Relaxed structures from a DFT study of HNMe2 adsorbed on Si(100)-(2×1), with one H on each dimer atom

They can include metastable forms and reference structures, such as a clean host or a free molecule. Learned potentials proposed many of the starting structures, and made any amorphous part.

A slab (C2H31NSi56), relaxed in r2SCAN+rVV10 with the first 32 atoms held:
90
Lattice="10.8715 0 0 0 10.8715 0 0 0 31" pbc="T T F"
H 0.806 0.806 5.006
H 6.239 0.804 5
H 1.912 1.912 5.006
H 7.35 1.914 5
H 3.524 3.524 5.006
H 8.957 3.522 5
H 4.63 4.63 5.006
H 10.068 4.632 5
H 0.804 6.239 5
H 6.242 6.242 5.006
H 7.348 7.348 5.006
H 1.914 7.35 5
H 3.522 8.957 5
H 8.959 8.959 5.006
H 4.632 10.068 5
H 10.066 10.066 5.006
Si 0 0 5.928
Si 5.436 0 5.928
Si 2.718 2.718 5.928
Si 8.154 2.718 5.928
Si 0 5.436 5.928
Si 5.436 5.436 5.928
Si 2.718 8.154 5.928
Si 8.154 8.154 5.928
Si 4.077 1.359 7.287
Si 9.513 1.359 7.287
Si 1.359 4.077 7.287
Si 6.795 4.077 7.287
Si 4.077 6.795 7.287
Si 9.513 6.795 7.287
Si 1.359 9.513 7.287
Si 6.795 9.513 7.287
Si 8.128 0.024 8.642
Si 5.457 2.695 8.644
Si 10.851 2.741 8.645
Si 8.18 5.412 8.643
Si 2.695 5.457 8.644
Si 0.024 8.128 8.643
Si 5.413 8.179 8.643
Si 2.741 10.85 8.645
Si 1.363 1.362 9.923
Si 4.075 4.074 9.92
Si 6.796 6.796 9.913
Si 9.51 9.511 9.912
Si 6.792 1.359 10.084
Si 9.516 4.077 10.085
Si 1.359 6.791 10.084
Si 4.077 9.515 10.085
Si 2.721 2.719 11.249
Si 5.437 5.438 11.225
Si 8.154 8.153 11.231
Si 10.868 10.869 11.223
Si 5.433 0.003 11.491
Si 8.151 2.719 11.48
Si 0.004 5.432 11.491
Si 2.72 8.15 11.479
Si 9.585 1.28 12.714
Si 4.005 1.439 12.747
Si 1.441 4.003 12.746
Si 6.712 4.151 12.716
Si 4.151 6.712 12.717
Si 9.434 6.869 12.724
Si 6.87 9.434 12.724
Si 1.279 9.584 12.71
Si 2.202 0.496 13.935
Si 0.5 2.201 13.938
Si 7.642 5.939 13.936
Si 5.939 7.642 13.937
Si 10.364 8.661 13.938
Si 8.661 10.364 13.938
Si 4.934 3.234 13.963
Si 3.235 4.933 13.962
H 2.552 0.072 15.325
H 0.088 2.556 15.33
H 5.382 2.871 15.335
H 2.867 5.375 15.335
H 8.018 5.56 15.332
H 5.561 8.018 15.332
H 10.747 8.287 15.333
H 8.288 10.744 15.334
H 1.971 1.931 16.583
N 2.696 2.613 16.773
H 4.153 1.115 16.915
H 1.274 4.133 16.994
C 3.78 1.963 17.492
C 2.123 3.712 17.534
H 4.603 2.67 17.618
H 2.872 4.5 17.647
H 3.488 1.607 18.492
H 1.79 3.417 18.541

A slab (C2H31NSi56), relaxed in r2SCAN+rVV10 with the first 32 atoms held:
90
Lattice="10.8715 0 0 0 10.8715 0 0 0 31" pbc="T T F"
H 0.806 0.806 5.006
H 6.239 0.804 5
H 1.912 1.912 5.006
H 7.35 1.914 5
H 3.524 3.524 5.006
H 8.957 3.522 5
H 4.63 4.63 5.006
H 10.068 4.632 5
H 0.804 6.239 5
H 6.242 6.242 5.006
H 7.348 7.348 5.006
H 1.914 7.35 5
H 3.522 8.957 5
H 8.959 8.959 5.006
H 4.632 10.068 5
H 10.066 10.066 5.006
Si 0 0 5.928
Si 5.436 0 5.928
Si 2.718 2.718 5.928
Si 8.154 2.718 5.928
Si 0 5.436 5.928
Si 5.436 5.436 5.928
Si 2.718 8.154 5.928
Si 8.154 8.154 5.928
Si 4.077 1.359 7.287
Si 9.513 1.359 7.287
Si 1.359 4.077 7.287
Si 6.795 4.077 7.287
Si 4.077 6.795 7.287
Si 9.513 6.795 7.287
Si 1.359 9.513 7.287
Si 6.795 9.513 7.287
Si 8.13 0.025 8.643
Si 5.459 2.696 8.644
Si 10.848 2.741 8.644
Si 8.176 5.413 8.644
Si 2.695 5.46 8.644
Si 0.025 8.131 8.643
Si 5.412 8.177 8.644
Si 2.741 10.848 8.644
Si 1.359 1.359 9.916
Si 4.078 4.078 9.918
Si 6.794 6.794 9.918
Si 9.513 9.514 9.915
Si 6.795 1.361 10.085
Si 9.512 4.077 10.085
Si 1.361 6.795 10.085
Si 4.077 9.512 10.085
Si 0 0.001 11.232
Si 2.717 2.718 11.229
Si 5.434 5.438 11.238
Si 8.154 8.155 11.228
Si 5.436 0 11.484
Si 8.152 2.72 11.488
Si 0.001 5.436 11.483
Si 2.72 8.152 11.489
Si 9.589 1.283 12.725
Si 4.001 1.438 12.721
Si 1.441 4.004 12.721
Si 6.716 4.156 12.731
Si 4.155 6.718 12.735
Si 9.434 6.871 12.719
Si 6.869 9.431 12.721
Si 1.282 9.59 12.726
Si 2.212 0.511 13.94
Si 0.509 2.215 13.939
Si 4.923 3.227 13.946
Si 7.646 5.949 13.945
Si 10.361 8.66 13.94
Si 8.658 10.363 13.939
Si 3.221 4.932 13.955
Si 5.941 7.651 13.956
H 2.59 0.136 15.336
H 0.134 2.592 15.335
H 5.312 2.807 15.326
H 2.799 5.313 15.332
H 8.072 5.558 15.323
H 5.559 8.075 15.332
H 10.736 8.281 15.336
H 8.28 10.738 15.335
H 6.251 4.643 16.69
N 5.556 5.352 16.893
H 4.06 3.899 17.102
H 7.035 6.825 17.086
C 4.465 4.752 17.646
C 6.179 6.436 17.637
H 3.664 5.486 17.764
H 5.46 7.249 17.758
H 6.517 6.135 18.642
H 4.764 4.417 18.652

A slab (C2H31NSi56), relaxed in r2SCAN+rVV10 with the first 32 atoms held:
90
Lattice="10.8715 0 0 0 10.8715 0 0 0 31" pbc="T T F"
H 0.806 0.806 5.006
H 6.239 0.804 5
H 1.912 1.912 5.006
H 7.35 1.914 5
H 3.524 3.524 5.006
H 8.957 3.522 5
H 4.63 4.63 5.006
H 10.068 4.632 5
H 0.804 6.239 5
H 6.242 6.242 5.006
H 7.348 7.348 5.006
H 1.914 7.35 5
H 3.522 8.957 5
H 8.959 8.959 5.006
H 4.632 10.068 5
H 10.066 10.066 5.006
Si 0 0 5.928
Si 5.436 0 5.928
Si 2.718 2.718 5.928
Si 8.154 2.718 5.928
Si 0 5.436 5.928
Si 5.436 5.436 5.928
Si 2.718 8.154 5.928
Si 8.154 8.154 5.928
Si 4.077 1.359 7.287
Si 9.513 1.359 7.287
Si 1.359 4.077 7.287
Si 6.795 4.077 7.287
Si 4.077 6.795 7.287
Si 9.513 6.795 7.287
Si 1.359 9.513 7.287
Si 6.795 9.513 7.287
Si 8.129 0.024 8.644
Si 5.458 2.694 8.644
Si 10.85 2.74 8.644
Si 8.177 5.413 8.643
Si 2.696 5.458 8.644
Si 0.023 8.131 8.643
Si 5.412 8.179 8.644
Si 2.742 10.849 8.644
Si 1.362 1.361 9.92
Si 4.075 4.073 9.919
Si 6.794 6.796 9.916
Si 9.511 9.513 9.916
Si 6.79 1.356 10.086
Si 9.511 4.075 10.082
Si 1.361 6.797 10.082
Si 4.079 9.517 10.086
Si 0 0 11.229
Si 2.725 2.71 11.242
Si 5.435 5.435 11.229
Si 8.154 8.153 11.233
Si 5.432 0.003 11.498
Si 8.148 2.716 11.481
Si 0.003 5.434 11.477
Si 2.719 8.159 11.483
Si 9.587 1.284 12.719
Si 1.435 4.002 12.719
Si 6.712 4.149 12.721
Si 4.152 6.719 12.719
Si 9.441 6.867 12.718
Si 6.872 9.435 12.73
Si 1.285 9.595 12.723
Si 4.001 1.433 12.753
Si 0.5 2.216 13.937
Si 3.22 4.934 13.938
Si 7.656 5.931 13.933
Si 5.954 7.628 13.933
Si 10.374 8.653 13.935
Si 8.675 10.355 13.935
Si 2.199 0.514 13.954
Si 4.923 3.234 13.953
H 0.115 2.596 15.33
H 2.841 5.319 15.331
H 8.029 5.559 15.331
H 5.592 7.976 15.339
H 10.747 8.279 15.333
H 8.32 10.721 15.34
H 2.529 0.143 15.356
H 5.298 2.901 15.354
H 6.036 10.211 15.818
N 5.398 10.831 16.305
H 6.892 1.412 16.525
H 3.954 9.32 16.465
C 6.165 0.875 17.134
C 4.477 10.036 17.1
H 3.728 10.694 17.547
H 5.489 1.612 17.574
H 4.968 9.483 17.918
H 6.7 0.376 17.959

A slab (C2H31NSi56), relaxed in r2SCAN+rVV10 with the first 32 atoms held:
90
Lattice="10.8715 0 0 0 10.8715 0 0 0 31" pbc="T T F"
H 0.806 0.806 5.006
H 6.239 0.804 5
H 1.912 1.912 5.006
H 7.35 1.914 5
H 3.524 3.524 5.006
H 8.957 3.522 5
H 4.63 4.63 5.006
H 10.068 4.632 5
H 0.804 6.239 5
H 6.242 6.242 5.006
H 7.348 7.348 5.006
H 1.914 7.35 5
H 3.522 8.957 5
H 8.959 8.959 5.006
H 4.632 10.068 5
H 10.066 10.066 5.006
Si 0 0 5.928
Si 5.436 0 5.928
Si 2.718 2.718 5.928
Si 8.154 2.718 5.928
Si 0 5.436 5.928
Si 5.436 5.436 5.928
Si 2.718 8.154 5.928
Si 8.154 8.154 5.928
Si 4.077 1.359 7.287
Si 9.513 1.359 7.287
Si 1.359 4.077 7.287
Si 6.795 4.077 7.287
Si 4.077 6.795 7.287
Si 9.513 6.795 7.287
Si 1.359 9.513 7.287
Si 6.795 9.513 7.287
Si 8.131 0.023 8.644
Si 5.459 2.696 8.644
Si 10.849 2.742 8.643
Si 8.177 5.414 8.643
Si 2.695 5.46 8.645
Si 0.024 8.131 8.645
Si 5.412 8.176 8.643
Si 2.741 10.847 8.643
Si 1.359 1.359 9.915
Si 4.077 4.078 9.919
Si 6.794 6.795 9.917
Si 9.513 9.513 9.919
Si 6.795 1.36 10.084
Si 9.516 4.081 10.083
Si 1.36 6.796 10.087
Si 4.073 9.508 10.083
Si 0.002 0.002 11.233
Si 2.717 2.717 11.23
Si 5.435 5.439 11.236
Si 8.153 8.152 11.233
Si 8.156 2.722 11.479
Si 0.002 5.438 11.489
Si 2.717 8.152 11.493
Si 5.432 10.868 11.479
Si 9.589 1.289 12.719
Si 4 1.43 12.718
Si 1.438 3.999 12.726
Si 6.724 4.155 12.721
Si 4.152 6.716 12.737
Si 9.435 6.873 12.73
Si 6.865 9.435 12.72
Si 1.282 9.592 12.731
Si 2.209 0.512 13.945
Si 0.505 2.214 13.944
Si 4.941 3.212 13.932
Si 3.239 4.908 13.94
Si 7.646 5.944 13.949
Si 5.943 7.649 13.95
Si 10.349 8.678 13.937
Si 8.648 10.377 13.932
H 2.588 0.145 15.341
H 0.128 2.592 15.339
H 5.315 2.834 15.327
H 2.886 5.243 15.346
H 8.025 5.565 15.343
H 5.572 8.033 15.344
H 10.698 8.338 15.345
H 8.275 10.751 15.329
H 2.333 7.859 15.517
H 0.547 6.185 16.046
C 2.527 7.916 16.607
H 3.325 7.201 16.826
H 2.897 8.916 16.837
C 0.784 6.323 17.117
H 0.679 8.343 17.331
H 1.482 5.531 17.4
N 1.373 7.612 17.425
H 10.74 6.187 17.692
